Relaxed point defects in CdMg15O16 (R-3m)

Each is one defect in a periodic cell, named by the atoms that it adds and removes. Nearby atoms may have rearranged, and its site needn't be the most stable one. Unless it was free, the lattice is the bulk crystal's, which may come from another functional.

Mg in place of one O atom (Cd16Mg241O255, charge +2), loosely relaxed in r2SCAN:
512
Lattice="-11.9671 0 0 -5.9835 -10.3638 0 -5.9835 3.4546 39.3105" pbc="T T T"
Cd -7.4 -2.66 0.001
Cd -4.566 -2.662 0.001
O -11.965 -8.644 1.55
O -14.968 -8.626 1.553
O -8.962 -8.627 1.553
O -5.982 -8.615 1.553
O -13.472 -6.034 1.557
O -10.458 -6.033 1.557
O -8.967 -3.457 1.594
O -2.999 -3.459 1.594
O -11.966 -3.44 1.551
O -10.47 -0.856 1.551
O -7.454 -0.902 1.561
O -4.51 -0.904 1.56
O -1.496 -0.857 1.552
O -7.497 -5.996 1.66
O -4.465 -5.996 1.665
Mg -5.981 -4.878 1.685
Mg -16.443 -9.512 2.715
Mg -13.462 -9.48 2.716
Mg -10.468 -9.48 2.717
Mg -7.488 -9.513 2.715
Mg -14.919 -6.931 2.74
Mg -11.964 -6.918 2.719
Mg -9.01 -6.931 2.74
Mg -13.387 -4.321 2.725
Mg -10.545 -4.32 2.725
Mg -11.966 -1.714 2.714
Mg -8.995 -1.685 2.712
Mg -2.969 -1.687 2.714
Mg -5.981 -7.059 2.813
Mg -5.982 -1.581 2.807
Mg -7.844 -4.265 2.997
Mg -4.119 -4.266 2.999
O -5.983 -4.99 3.691
O -13.455 -7.776 3.94
O -10.474 -7.776 3.939
O -11.965 -5.18 3.944
O -13.466 -2.592 3.941
O -10.465 -2.591 3.94
O -7.477 -2.562 3.921
O -4.489 -2.563 3.922
O -11.966 0.015 3.928
O -8.973 0.011 3.93
O -2.991 0.01 3.931
O -16.451 -7.755 3.962
O -7.479 -7.755 3.962
O -14.863 -5.215 4.04
O -9.067 -5.214 4.038
O -5.982 0.033 3.957
Mg -17.95 -8.652 5.192
Mg -14.945 -8.64 5.173
Mg -11.964 -8.63 5.17
Mg -8.986 -8.64 5.173
Mg -16.384 -6.081 5.233
Mg -13.427 -6.055 5.195
Mg -10.503 -6.055 5.195
Mg -7.547 -6.081 5.233
Mg -11.965 -3.444 5.181
Mg -5.983 -3.411 5.17
Mg -13.455 -0.85 5.165
Mg -10.477 -0.849 5.164
Mg -7.49 -0.834 5.181
Mg -4.475 -0.835 5.183
Mg -14.887 -3.423 5.258
Mg -9.046 -3.423 5.259
O -5.983 -6.875 6.317
O -7.477 -4.315 6.315
O -4.489 -4.315 6.316
O -5.984 -1.718 6.346
O -16.454 -9.491 6.357
O -13.462 -9.496 6.36
O -10.469 -9.496 6.361
O -7.479 -9.491 6.358
O -14.941 -6.918 6.381
O -11.965 -6.907 6.368
O -8.989 -6.917 6.382
O -13.444 -4.306 6.388
O -10.488 -4.307 6.389
O -11.966 -1.715 6.356
O -8.978 -1.714 6.361
O -2.988 -1.715 6.362
Mg -16.445 -7.774 7.607
Mg -13.457 -7.774 7.604
Mg -10.475 -7.773 7.605
Mg -7.488 -7.775 7.607
Mg -14.943 -5.181 7.614
Mg -11.967 -5.17 7.616
Mg -8.99 -5.18 7.614
Mg -5.983 -5.172 7.589
Mg -13.45 -2.574 7.618
Mg -10.483 -2.573 7.618
Mg -7.478 -2.576 7.6
Mg -4.49 -2.577 7.6
Mg -11.967 0.007 7.599
Mg -8.976 0.009 7.601
Mg -5.983 0.01 7.597
Mg -2.99 0.008 7.602
O -17.95 -8.622 8.766
O -14.957 -8.632 8.78
O -11.966 -8.632 8.779
O -8.975 -8.632 8.781
O -16.455 -6.036 8.763
O -13.46 -6.04 8.784
O -10.473 -6.04 8.785
O -7.478 -6.036 8.763
O -14.962 -3.447 8.769
O -11.967 -3.441 8.791
O -8.972 -3.447 8.769
O -5.984 -3.449 8.758
O -13.462 -0.853 8.779
O -10.472 -0.853 8.778
O -7.478 -0.858 8.773
O -4.489 -0.858 8.773
Mg -17.95 -6.899 10.011
Mg -14.956 -6.903 10.018
Mg -11.967 -6.903 10.021
Mg -8.977 -6.903 10.019
Mg -16.455 -4.31 10.011
Mg -13.462 -4.311 10.022
Mg -10.472 -4.31 10.023
Mg -7.479 -4.31 10.011
Mg -14.961 -1.718 10.017
Mg -11.967 -1.717 10.023
Mg -8.973 -1.718 10.016
Mg -5.984 -1.718 10.014
Mg -13.464 0.871 10.018
Mg -10.47 0.871 10.017
Mg -7.478 0.87 10.017
Mg -4.488 0.869 10.017
O -16.455 -7.763 11.189
O -13.462 -7.766 11.195
O -10.471 -7.766 11.195
O -7.478 -7.763 11.189
O -14.96 -5.174 11.19
O -11.967 -5.174 11.197
O -8.973 -5.173 11.19
O -5.983 -5.172 11.185
O -13.465 -2.582 11.193
O -10.468 -2.582 11.194
O -7.477 -2.584 11.188
O -4.489 -2.584 11.188
O -11.966 0.01 11.192
O -8.974 0.007 11.193
O -5.983 0.006 11.193
O -2.992 0.007 11.193
Mg -17.949 -8.628 12.425
Mg -14.957 -8.629 12.427
Mg -11.966 -8.629 12.428
Mg -8.975 -8.629 12.427
Mg -16.455 -6.037 12.424
Mg -13.462 -6.038 12.428
Mg -10.471 -6.038 12.428
Mg -7.478 -6.037 12.424
Mg -14.959 -3.446 12.426
Mg -11.966 -3.447 12.429
Mg -8.973 -3.446 12.427
Mg -5.983 -3.447 12.425
Mg -13.463 -0.856 12.428
Mg -10.469 -0.856 12.428
Mg -7.478 -0.856 12.427
Mg -4.487 -0.856 12.427
O -17.95 -6.902 13.606
O -14.959 -6.902 13.607
O -11.966 -6.903 13.609
O -8.974 -6.902 13.607
O -16.454 -4.311 13.606
O -13.463 -4.311 13.608
O -10.47 -4.311 13.608
O -7.478 -4.311 13.606
O -14.959 -1.721 13.608
O -11.966 -1.72 13.608
O -8.973 -1.72 13.608
O -5.983 -1.721 13.607
O -13.462 0.871 13.607
O -10.47 0.871 13.607
O -7.478 0.87 13.608
O -4.487 0.87 13.608
Mg -19.447 -7.766 14.835
Mg -16.454 -7.766 14.836
Mg -13.463 -7.766 14.837
Mg -10.472 -7.767 14.837
Mg -17.951 -5.175 14.835
Mg -14.959 -5.175 14.836
Mg -11.967 -5.176 14.837
Mg -8.976 -5.176 14.836
Mg -16.455 -2.585 14.836
Mg -13.463 -2.585 14.837
Mg -10.471 -2.585 14.837
Mg -7.479 -2.585 14.836
Mg -14.959 0.007 14.837
Mg -11.967 0.007 14.836
Mg -8.974 0.007 14.837
Mg -5.984 0.006 14.837
O -17.952 -8.63 16.024
O -14.959 -8.63 16.025
O -11.968 -8.63 16.026
O -8.976 -8.631 16.025
O -16.456 -6.039 16.024
O -13.464 -6.04 16.025
O -10.472 -6.04 16.025
O -7.48 -6.04 16.024
O -14.96 -3.449 16.025
O -11.968 -3.449 16.025
O -8.976 -3.449 16.025
O -5.984 -3.449 16.024
O -13.464 -0.858 16.024
O -10.472 -0.858 16.024
O -7.48 -0.858 16.025
O -4.489 -0.858 16.025
Mg -17.952 -6.904 17.248
Mg -14.96 -6.904 17.248
Mg -11.969 -6.904 17.248
Mg -8.977 -6.904 17.248
Mg -16.457 -4.314 17.248
Mg -13.465 -4.314 17.248
Mg -10.472 -4.314 17.248
Mg -7.48 -4.314 17.248
Mg -14.961 -1.723 17.248
Mg -11.968 -1.723 17.248
Mg -8.977 -1.723 17.248
Mg -5.985 -1.723 17.248
Mg -13.464 0.869 17.247
Mg -10.473 0.869 17.247
Mg -7.481 0.868 17.248
Mg -4.489 0.868 17.248
O -19.448 -7.769 18.443
O -16.456 -7.769 18.443
O -13.464 -7.769 18.443
O -10.472 -7.769 18.443
O -17.952 -5.178 18.443
O -14.96 -5.178 18.443
O -11.968 -5.178 18.443
O -8.976 -5.178 18.443
O -16.456 -2.587 18.443
O -13.464 -2.587 18.443
O -10.472 -2.587 18.443
O -7.48 -2.587 18.443
O -14.96 0.004 18.443
O -11.968 0.004 18.442
O -8.977 0.004 18.443
O -5.985 0.003 18.443
Mg -17.951 -8.634 19.658
Mg -14.96 -8.634 19.659
Mg -11.968 -8.634 19.659
Mg -8.976 -8.634 19.659
Mg -16.456 -6.043 19.659
Mg -13.464 -6.043 19.659
Mg -10.472 -6.043 19.659
Mg -7.48 -6.043 19.659
Mg -14.96 -3.452 19.659
Mg -11.968 -3.452 19.659
Mg -8.976 -3.452 19.659
Mg -5.984 -3.452 19.659
Mg -13.464 -0.861 19.659
Mg -10.472 -0.861 19.659
Mg -7.48 -0.861 19.659
Mg -4.488 -0.861 19.659
O -17.951 -6.908 20.861
O -14.959 -6.908 20.861
O -11.968 -6.908 20.861
O -8.976 -6.908 20.861
O -16.455 -4.317 20.861
O -13.463 -4.317 20.861
O -10.472 -4.317 20.861
O -7.48 -4.317 20.861
O -14.959 -1.726 20.861
O -11.968 -1.726 20.861
O -8.976 -1.726 20.861
O -5.984 -1.726 20.861
O -13.464 0.865 20.861
O -10.472 0.865 20.861
O -7.48 0.865 20.861
O -4.488 0.865 20.861
Mg -19.447 -7.773 22.07
Mg -16.455 -7.773 22.07
Mg -13.463 -7.773 22.07
Mg -10.471 -7.773 22.07
Mg -17.951 -5.182 22.07
Mg -14.959 -5.182 22.07
Mg -11.967 -5.182 22.07
Mg -8.975 -5.182 22.07
Mg -16.455 -2.591 22.07
Mg -13.463 -2.591 22.07
Mg -10.471 -2.591 22.07
Mg -7.48 -2.591 22.069
Mg -14.959 0 22.07
Mg -11.967 0 22.07
Mg -8.976 0 22.07
Mg -5.984 0 22.07
O -19.447 -6.046 23.279
O -16.455 -6.047 23.279
O -13.463 -6.047 23.28
O -10.472 -6.046 23.279
O -17.951 -3.455 23.279
O -14.959 -3.456 23.279
O -11.968 -3.455 23.279
O -8.976 -3.455 23.279
O -16.455 -0.864 23.279
O -13.463 -0.864 23.28
O -10.472 -0.864 23.28
O -7.48 -0.864 23.279
O -14.959 1.727 23.28
O -11.968 1.726 23.28
O -8.976 1.726 23.28
O -5.984 1.726 23.28
Mg -17.952 -6.911 24.482
Mg -14.96 -6.911 24.483
Mg -11.968 -6.911 24.483
Mg -8.977 -6.911 24.483
Mg -16.456 -4.32 24.482
Mg -13.464 -4.32 24.482
Mg -10.472 -4.32 24.482
Mg -7.481 -4.32 24.482
Mg -14.96 -1.729 24.482
Mg -11.968 -1.729 24.483
Mg -8.976 -1.729 24.482
Mg -5.985 -1.728 24.482
Mg -13.464 0.862 24.483
Mg -10.472 0.862 24.483
Mg -7.48 0.862 24.482
Mg -4.489 0.862 24.483
O -19.449 -7.775 25.697
O -16.457 -7.775 25.698
O -13.465 -7.775 25.698
O -10.474 -7.775 25.698
O -17.953 -5.184 25.696
O -14.961 -5.184 25.697
O -11.969 -5.184 25.697
O -8.978 -5.184 25.697
O -16.457 -2.593 25.696
O -13.465 -2.593 25.697
O -10.473 -2.593 25.697
O -7.482 -2.593 25.696
O -14.961 -0.002 25.698
O -11.969 -0.002 25.698
O -8.977 -0.002 25.697
O -5.986 -0.002 25.698
Mg -19.449 -6.049 26.892
Mg -16.457 -6.048 26.892
Mg -13.465 -6.049 26.893
Mg -10.473 -6.049 26.893
Mg -17.953 -3.458 26.891
Mg -14.961 -3.458 26.892
Mg -11.969 -3.458 26.893
Mg -8.977 -3.458 26.892
Mg -16.457 -0.867 26.892
Mg -13.465 -0.867 26.892
Mg -10.472 -0.867 26.892
Mg -7.481 -0.867 26.892
Mg -14.961 1.724 26.893
Mg -11.969 1.724 26.893
Mg -8.977 1.724 26.893
Mg -5.986 1.724 26.894
O -20.944 -6.913 28.113
O -17.952 -6.912 28.112
O -14.96 -6.913 28.113
O -11.968 -6.913 28.115
O -19.448 -4.322 28.111
O -16.456 -4.322 28.111
O -13.464 -4.323 28.113
O -10.472 -4.323 28.114
O -17.952 -1.731 28.112
O -14.96 -1.732 28.113
O -11.968 -1.731 28.113
O -8.976 -1.732 28.113
O -16.456 0.86 28.114
O -13.464 0.86 28.113
O -10.472 0.86 28.113
O -7.48 0.86 28.114
Mg -19.447 -7.776 29.302
Mg -16.455 -7.776 29.302
Mg -13.464 -7.777 29.304
Mg -10.472 -7.777 29.304
Mg -17.951 -5.185 29.3
Mg -14.96 -5.186 29.302
Mg -11.968 -5.187 29.303
Mg -8.975 -5.186 29.302
Mg -16.456 -2.596 29.301
Mg -13.464 -2.596 29.301
Mg -10.471 -2.596 29.302
Mg -7.479 -2.596 29.301
Mg -14.96 -0.004 29.302
Mg -11.967 -0.004 29.301
Mg -8.975 -0.004 29.302
Mg -5.984 -0.004 29.303
O -19.446 -6.048 30.529
O -16.456 -6.047 30.529
O -13.464 -6.05 30.532
O -10.471 -6.05 30.532
O -17.951 -3.46 30.527
O -14.96 -3.46 30.529
O -11.967 -3.46 30.529
O -8.974 -3.46 30.529
O -16.457 -0.867 30.53
O -13.464 -0.867 30.528
O -10.47 -0.867 30.529
O -7.478 -0.868 30.53
O -14.96 1.724 30.531
O -11.968 1.725 30.529
O -8.975 1.725 30.53
O -5.984 1.724 30.534
Mg -20.941 -6.911 31.717
Mg -17.951 -6.907 31.714
Mg -14.96 -6.91 31.716
Mg -11.967 -6.912 31.72
Mg -19.442 -4.324 31.714
Mg -16.459 -4.323 31.714
Mg -13.464 -4.324 31.713
Mg -10.469 -4.324 31.713
Mg -17.95 -1.734 31.713
Mg -14.963 -1.731 31.71
Mg -11.967 -1.731 31.709
Mg -8.971 -1.732 31.71
Mg -16.456 0.861 31.719
Mg -13.465 0.863 31.711
Mg -10.47 0.863 31.711
Mg -7.478 0.861 31.718
O -19.438 -2.599 32.941
O -16.463 -2.599 32.942
O -13.467 -2.598 32.941
O -10.467 -2.598 32.942
O -14.966 0 32.942
O -11.967 0 32.94
O -8.968 0 32.942
O -13.465 2.598 32.944
O -10.47 2.599 32.943
O -20.938 -5.189 32.951
O -17.951 -5.183 32.956
O -14.963 -5.189 32.95
O -11.967 -5.189 32.95
O -17.951 -0.001 32.956
O -16.457 2.59 32.958
O -7.479 2.59 32.956
Mg -13.467 -6.051 34.135
Mg -10.468 -6.05 34.136
Mg -19.445 -6.046 34.142
Mg -16.457 -6.046 34.141
Mg -17.951 -3.458 34.139
Mg -14.978 -3.467 34.111
Mg -11.967 -3.467 34.109
Mg -8.955 -3.467 34.111
Mg -16.463 -0.872 34.125
Mg -13.475 -0.864 34.101
Mg -10.459 -0.863 34.102
Mg -7.471 -0.872 34.124
Mg -14.96 1.734 34.126
Mg -11.966 1.748 34.106
Mg -8.974 1.735 34.125
Mg -5.986 1.729 34.146
O -14.991 -1.741 35.327
O -11.967 -1.737 35.341
O -8.943 -1.74 35.327
O -13.473 0.884 35.326
O -10.46 0.885 35.326
O -20.946 -6.914 35.389
O -17.95 -6.903 35.376
O -14.956 -6.913 35.389
O -11.967 -6.91 35.384
O -19.447 -4.32 35.385
O -16.454 -4.32 35.385
O -13.473 -4.333 35.356
O -10.461 -4.331 35.357
O -17.951 -1.726 35.38
O -16.461 0.869 35.38
O -7.477 0.868 35.382
Mg -13.523 -2.615 36.446
Mg -10.411 -2.613 36.449
Mg -11.966 0.062 36.425
Mg -11.967 -5.208 36.545
Mg -14.995 0.018 36.515
Mg -8.943 0.016 36.519
Mg -20.94 -5.19 36.571
Mg -17.951 -5.183 36.569
Mg -14.961 -5.19 36.571
Mg -19.439 -2.589 36.563
Mg -16.463 -2.589 36.563
Mg -17.951 0 36.571
Mg -16.454 2.592 36.577
Mg -13.465 2.591 36.563
Mg -10.469 2.591 36.564
Mg -7.481 2.592 36.577
O -13.567 -0.85 37.551
O -10.37 -0.852 37.557
O -11.966 -3.514 37.676
O -11.967 1.723 37.71
O -22.436 -6.041 37.772
O -19.447 -6.043 37.765
O -16.454 -6.042 37.765
O -13.465 -6.04 37.771
O -17.95 -3.455 37.761
O -20.962 -3.445 37.768
O -14.938 -3.444 37.767
O -19.444 -0.866 37.765
O -16.456 -0.865 37.764
O -17.951 1.727 37.761
O -14.93 1.707 37.797
O -9.004 1.707 37.797
Cd -11.964 -1.654 38.663
Cd -11.968 -6.909 39.29
Cd -19.443 -4.316 39.293
Cd -16.457 -4.316 39.293
Cd -13.458 -4.3 39.302
Cd -10.473 -4.299 39.303
Cd -17.95 -1.727 39.29
Cd -14.942 -1.711 39.281
Cd -8.992 -1.711 39.281
Cd -16.447 0.866 39.292
Cd -7.489 0.865 39.292
Cd -14.946 3.445 39.294
Cd -11.966 3.44 39.275
Cd -8.986 3.444 39.294
